Relaxed structures: Fm-3m CaO(100) on F-43m BAs(100)

4 cells of CaO(100) on 4 of BAs(100), with [01-1] along [011]; the film is strained by −0.3% and −0.3% in the plane and +0.4% along its normal. The learned potential PET-MAD placed the film on the substrate, for up to three pairs of terminations. DFT then relaxed up to 6 Å on each side of the interface, with the rest of the substrate held and the rest of the film rigid, and the same atoms of each slab alone.

The interface (40 As, 40 B, 32 Ca and 32 O atoms), relaxed in r2SCAN+rVV10:
144
Lattice="6.7606 0 0 0 6.7606 0 0 0 56" pbc="T T F"
B 3.373 3.38 6.988
B 3.384 0 7.216
As 0.004 2.063 7.887
As 0.002 4.701 7.889
As 3.384 1.738 8.069
As 3.382 5.024 8.069
B 1.58 1.749 9.222
B 5.19 1.747 9.224
B 1.578 5.013 9.224
B 5.188 5.011 9.226
As 1.65 0.001 10.355
As 5.112 0 10.356
As 1.713 3.381 10.463
As 5.05 3.379 10.464
B 3.38 0 11.547
B 0 0 11.594
B 0.001 3.38 11.619
B 3.381 3.38 11.641
As 0 1.69 12.79
As 3.38 1.69 12.79
As 0 5.07 12.79
As 3.38 5.07 12.79
B 1.69 1.69 13.985
B 5.07 1.69 13.985
B 1.69 5.07 13.985
B 5.07 5.07 13.985
As 1.69 0 15.181
As 5.07 0 15.181
As 1.69 3.38 15.181
As 5.07 3.38 15.181
B 0 0 16.376
B 3.38 0 16.376
B 0 3.38 16.376
B 3.38 3.38 16.376
As 0 1.69 17.571
As 3.38 1.69 17.571
As 0 5.07 17.571
As 3.38 5.07 17.571
B 1.69 1.69 18.766
B 5.07 1.69 18.766
B 1.69 5.07 18.766
B 5.07 5.07 18.766
As 1.69 0 19.961
As 5.07 0 19.961
As 1.69 3.38 19.961
As 5.07 3.38 19.961
B 0 0 21.156
B 3.38 0 21.156
B 0 3.38 21.156
B 3.38 3.38 21.156
As 0 1.69 22.351
As 3.38 1.69 22.351
As 0 5.07 22.351
As 3.38 5.07 22.351
B 1.69 1.69 23.546
B 5.07 1.69 23.546
B 1.69 5.07 23.546
B 5.07 5.07 23.546
As 1.69 0 24.741
As 5.07 0 24.741
As 1.69 3.38 24.741
As 5.07 3.38 24.741
B 3.379 3.385 25.926
B 6.76 3.391 25.949
B 6.76 6.748 25.949
B 3.379 6.754 25.926
As 3.376 1.69 27.085
As 6.757 1.689 27.103
As 3.378 5.069 27.128
As 6.758 5.069 27.197
B 1.688 1.689 28.283
B 5.064 1.689 28.283
B 1.74 5.068 28.398
B 5.013 5.068 28.398
As 1.688 0.067 29.531
As 5.064 0.067 29.533
As 1.687 3.309 29.532
As 5.067 3.309 29.536
B 3.373 0.671 30.778
B 3.373 2.702 30.778
O 3.372 0.081 32.135
O 3.372 3.29 32.137
Ca 1.568 5.064 32.139
Ca 5.175 5.064 32.136
Ca 1.495 1.684 32.297
Ca 5.249 1.684 32.295
O 6.752 3.417 32.527
O 6.752 6.711 32.526
Ca 3.37 3.371 34.649
O 1.731 5.064 34.643
O 5.008 5.064 34.643
Ca 3.37 6.756 34.649
O 1.698 1.683 34.673
O 5.041 1.683 34.673
Ca 6.749 3.4 34.727
Ca 6.749 6.727 34.727
Ca 1.679 1.683 37.072
Ca 5.059 1.683 37.072
O 3.369 3.373 37.072
O 6.75 3.373 37.072
Ca 1.679 5.064 37.072
Ca 5.059 5.064 37.072
O 3.369 6.754 37.072
O 6.75 6.754 37.072
O 1.679 1.683 39.477
O 5.059 1.683 39.477
Ca 3.369 3.373 39.477
Ca 6.75 3.373 39.477
O 1.679 5.064 39.477
O 5.059 5.064 39.477
Ca 3.369 6.754 39.477
Ca 6.75 6.754 39.477
Ca 1.679 1.683 41.883
Ca 5.059 1.683 41.883
O 3.369 3.373 41.883
O 6.75 3.373 41.883
Ca 1.679 5.064 41.883
Ca 5.059 5.064 41.883
O 3.369 6.754 41.883
O 6.75 6.754 41.883
O 1.679 1.683 44.289
O 5.059 1.683 44.289
Ca 3.369 3.373 44.289
Ca 6.75 3.373 44.289
O 1.679 5.064 44.289
O 5.059 5.064 44.289
Ca 3.369 6.754 44.289
Ca 6.75 6.754 44.289
Ca 1.68 1.682 46.683
Ca 5.06 1.682 46.683
O 3.368 3.373 46.672
O 6.749 3.373 46.672
Ca 1.68 5.063 46.683
Ca 5.06 5.063 46.683
O 3.368 6.753 46.672
O 6.749 6.753 46.672
O 1.679 1.68 49.021
O 5.059 1.68 49.021
O 1.679 5.061 49.021
O 5.059 5.061 49.021
Ca 3.37 3.371 49.053
Ca 6.75 3.371 49.053
Ca 3.37 6.751 49.053
Ca 6.75 6.751 49.053

The strained slab of Fm-3m CaO(100) alone (32 Ca and 32 O atoms), relaxed in r2SCAN+rVV10:
64
Lattice="6.7606 0 0 0 6.7606 0 0 0 30.24" pbc="T T F"
Ca 1.649 1.676 6.758
Ca 5.029 1.676 6.758
O 3.339 3.366 6.779
O 6.719 3.366 6.779
Ca 1.649 5.057 6.758
Ca 5.029 5.057 6.758
O 3.339 6.747 6.779
O 6.719 6.747 6.779
O 1.649 1.677 9.112
O 5.029 1.677 9.112
Ca 3.339 3.367 9.121
Ca 6.719 3.367 9.121
O 1.649 5.057 9.112
O 5.029 5.057 9.112
Ca 3.339 6.747 9.121
Ca 6.719 6.747 9.121
Ca 1.649 1.677 11.512
Ca 5.029 1.677 11.512
O 3.339 3.368 11.512
O 6.719 3.368 11.512
Ca 1.649 5.058 11.512
Ca 5.029 5.058 11.512
O 3.339 6.748 11.512
O 6.719 6.748 11.512
O 1.649 1.677 13.918
O 5.029 1.677 13.918
Ca 3.339 3.368 13.918
Ca 6.719 3.368 13.918
O 1.649 5.058 13.918
O 5.029 5.058 13.918
Ca 3.339 6.748 13.918
Ca 6.719 6.748 13.918
Ca 1.649 1.677 16.323
Ca 5.029 1.677 16.323
O 3.339 3.368 16.323
O 6.719 3.368 16.323
Ca 1.649 5.058 16.323
Ca 5.029 5.058 16.323
O 3.339 6.748 16.323
O 6.719 6.748 16.323
O 1.649 1.677 18.729
O 5.029 1.677 18.729
Ca 3.339 3.368 18.729
Ca 6.719 3.368 18.729
O 1.649 5.058 18.729
O 5.029 5.058 18.729
Ca 3.339 6.748 18.729
Ca 6.719 6.748 18.729
Ca 1.65 1.677 21.123
Ca 5.03 1.677 21.123
O 3.338 3.367 21.113
O 6.718 3.367 21.113
Ca 1.65 5.057 21.123
Ca 5.03 5.057 21.123
O 3.338 6.748 21.113
O 6.718 6.748 21.113
O 1.648 1.675 23.461
O 5.029 1.675 23.461
Ca 3.34 3.365 23.493
Ca 6.72 3.365 23.493
O 1.648 5.055 23.461
O 5.029 5.055 23.461
Ca 3.34 6.745 23.493
Ca 6.72 6.745 23.493

The interface (40 As, 40 B, 32 Ca and 32 O atoms), relaxed in r2SCAN+rVV10:
144
Lattice="6.7606 0 0 0 6.7606 0 0 0 56" pbc="T T F"
As 3.379 2.132 6.631
As 3.378 4.646 6.632
B 2.387 1.756 8.369
B 4.371 1.759 8.372
B 2.39 5.006 8.375
B 4.367 5.01 8.377
As 4.967 0.004 9.25
As 1.796 0.002 9.253
As 1.741 3.38 9.388
As 5.02 3.385 9.386
B 0 0.001 10.395
B 0 3.382 10.508
B 3.382 0.001 10.627
B 3.381 3.38 10.689
As 0.001 1.676 11.692
As 0.001 5.089 11.692
As 3.381 1.679 11.797
As 3.381 5.082 11.798
B 1.69 1.69 12.935
B 5.07 1.69 12.935
B 1.69 5.07 12.935
B 5.07 5.07 12.935
As 1.69 0 14.131
As 5.07 0 14.131
As 1.69 3.38 14.131
As 5.07 3.38 14.131
B 0 0 15.326
B 3.38 0 15.326
B 0 3.38 15.326
B 3.38 3.38 15.326
As 0 1.69 16.521
As 3.38 1.69 16.521
As 0 5.07 16.521
As 3.38 5.07 16.521
B 1.69 1.69 17.716
B 5.07 1.69 17.716
B 1.69 5.07 17.716
B 5.07 5.07 17.716
As 1.69 0 18.911
As 5.07 0 18.911
As 1.69 3.38 18.911
As 5.07 3.38 18.911
B 0 0 20.106
B 3.38 0 20.106
B 0 3.38 20.106
B 3.38 3.38 20.106
As 0 1.69 21.301
As 3.38 1.69 21.301
As 0 5.07 21.301
As 3.38 5.07 21.301
B 1.69 1.69 22.496
B 5.07 1.69 22.496
B 1.69 5.07 22.496
B 5.07 5.07 22.496
As 1.69 0 23.692
As 5.07 0 23.692
As 1.69 3.38 23.692
As 5.07 3.38 23.692
B 0 0 24.887
B 3.38 0 24.887
B 0 3.38 24.887
B 3.38 3.38 24.887
As 3.384 5.07 26.001
As 3.387 1.69 26.147
As 6.754 1.69 26.105
As 6.749 5.07 26.079
B 1.755 5.07 27.183
B 4.997 5.071 27.221
B 1.655 1.69 27.343
B 5.109 1.69 27.37
As 5.086 3.445 28.515
As 1.656 3.456 28.471
As 1.656 6.684 28.471
As 5.086 6.696 28.515
B 6.75 4.266 29.363
B 6.75 5.874 29.363
B 3.421 3.397 29.703
B 3.421 6.743 29.704
As 2.813 1.69 30.689
As 2.852 5.07 30.766
Ca 5.11 3.391 32.466
Ca 5.11 6.749 32.466
O 3.422 1.69 32.559
Ca 1.431 3.388 32.622
O 3.482 5.07 32.613
Ca 1.431 6.752 32.622
O 6.651 1.69 32.763
O 6.67 5.07 32.846
O 1.626 0.005 34.979
O 4.963 0.005 34.998
Ca 3.311 1.69 34.985
Ca 6.648 1.69 35.033
O 1.626 3.374 34.979
O 4.963 3.374 34.998
Ca 3.315 5.07 34.994
Ca 6.649 5.07 35.057
Ca 1.602 -0.001 37.398
Ca 4.982 -0.001 37.398
O 3.292 1.69 37.398
O 6.672 1.69 37.398
Ca 1.602 3.38 37.398
Ca 4.982 3.38 37.398
O 3.292 5.07 37.398
O 6.672 5.07 37.398
O 1.602 -0.001 39.804
O 4.982 -0.001 39.804
Ca 3.292 1.69 39.804
Ca 6.672 1.69 39.804
O 1.602 3.38 39.804
O 4.982 3.38 39.804
Ca 3.292 5.07 39.804
Ca 6.672 5.07 39.804
Ca 1.602 -0.001 42.21
Ca 4.982 -0.001 42.21
O 3.292 1.69 42.21
O 6.672 1.69 42.21
Ca 1.602 3.38 42.21
Ca 4.982 3.38 42.21
O 3.292 5.07 42.21
O 6.672 5.07 42.21
O 1.602 -0.001 44.615
O 4.982 -0.001 44.615
Ca 3.292 1.69 44.615
Ca 6.672 1.69 44.615
O 1.602 3.38 44.615
O 4.982 3.38 44.615
Ca 3.292 5.07 44.615
Ca 6.672 5.07 44.615
O 3.291 1.689 46.999
O 6.671 1.689 46.999
Ca 1.603 3.379 47.01
Ca 4.983 3.379 47.01
O 3.291 5.07 46.999
O 6.671 5.07 46.999
Ca 1.603 6.759 47.01
Ca 4.983 6.759 47.01
O 1.601 3.377 49.348
O 4.982 3.377 49.348
O 1.601 6.757 49.348
O 4.982 6.757 49.348
Ca 3.293 1.687 49.379
Ca 6.673 1.687 49.379
Ca 3.293 5.067 49.379
Ca 6.673 5.067 49.379
